Crystal record: SrCaZr3O8 (Cm)

This crystal was built from Sr2Zr3O8 (C2/m; itself a constructed crystal) by replacing 50% of the Sr by Pb in an ordered pattern, then replacing Pb by Ca.

How was it computed?
Structure relaxed by HSE06 in our DFT code. Relaxed separately: r2SCAN (our DFT code) and the machine-learned potential MACE-MPA-0.

Computing times, on virtual CPUs of a shared AMD EPYC server
Method | k-points | One run
HSE06 (our DFT code) | 5×5×5 | 86 s on 4 CPUs
r2SCAN (our DFT code) | 5×5×5 | 1.7 min on 1 CPU
r2SCAN+rVV10 (our DFT code) | 5×5×5 | 70 s on 1 CPU
DD-r2SCANH (our DFT code) | 3×3×3 | 2.1 min on 1 CPU
HSE06+BSE (VASP) | 4×4×4 | not given
MACE-MPA-0 | n/a | under 1 s on 1 CPU
One run is the wall time to compute the 13-atom cell from scratch, at fixed geometry with those k-points, plus any analysis of its bands, orbitals and charges, which differs between methods. One run of DD-r2SCANH (our DFT code) leaves out the run for its permittivity. The time of a method with +BSE in its name includes its semilocal bands and screening, but not the run whose gap it borrows.

Where are the atoms?
The crystal is monoclinic (Cm). Its primitive cell in extended XYZ format, in Å:
13
Lattice="5.7756 -3.2677 -0.1158 5.7756 3.2677 -0.1158 -1.8359 0 5.132" pbc="T T T"
O 0.381 0 2.074
O 9.326 0 2.824
O 3.545 0 2.822
O 6.124 0 2.186
O 5.4 -1.892 4.418
O 4.378 1.806 0.437
O 4.378 -1.806 0.437
O 5.4 1.892 4.418
Ca 1.668 0 4.261
Sr 8.006 0 0.607
Zr 0.007 0 0.006
Zr 4.839 -1.547 2.456
Zr 4.839 1.547 2.456

What does the calculation predict?
Property | Method and value
Band gap (eV) | HSE06 gives 5.50, r2SCAN gives 4.37
Formation energy (eV/atom) | HSE06 gives −3.422, r2SCAN gives −3.570, MACE-MPA-0 gives −3.400
Volume per atom (Å³) | HSE06 gives 14.79, r2SCAN gives 14.84, MACE-MPA-0 gives 15.37
Bulk modulus (GPa) | MACE-MPA-0 gives 104
Harmonic-mean electron mass (m_e) | HSE06 gives 1.121, r2SCAN gives 1.181
Shear modulus (GPa) | MACE-MPA-0 gives 40

In HSE06 the gap is indirect. mTASK in the program VASP has no result, as it failed a test of convergence. Excitons were added by the Bethe-Salpeter equation (HSE06+BSE, in VASP), on PBEsol bands moved rigidly to the gap of HSE06. In tests, such excitons' binding energies lay up to 35% above those of published calculations. The ions are held still. In a polar crystal their screening weakens the real binding, at times severalfold if it is well under 1 eV. The equation's k-mesh and limited bands can put its refractive index 5% off, or 10% near the absorption edge. HSE06's gap is often 1 to 3 eV too narrow in a wide-gap crystal, and about 1 eV in a thin film, which puts the excitons too low by as much, and an index up to 15% too high. In HSE06+BSE, the lowest direct exciton's binding energy is 0.89 eV, the lowest bright exciton's energy is 4.84 eV and the mean refractive index at 589 nm is 2.04. The binding energy counts from the smallest direct gap, and that exciton is dark or weak.

What is known of its stability?
At 0 K, PBEsol in our DFT code finds no imaginary vibration at the zone centre.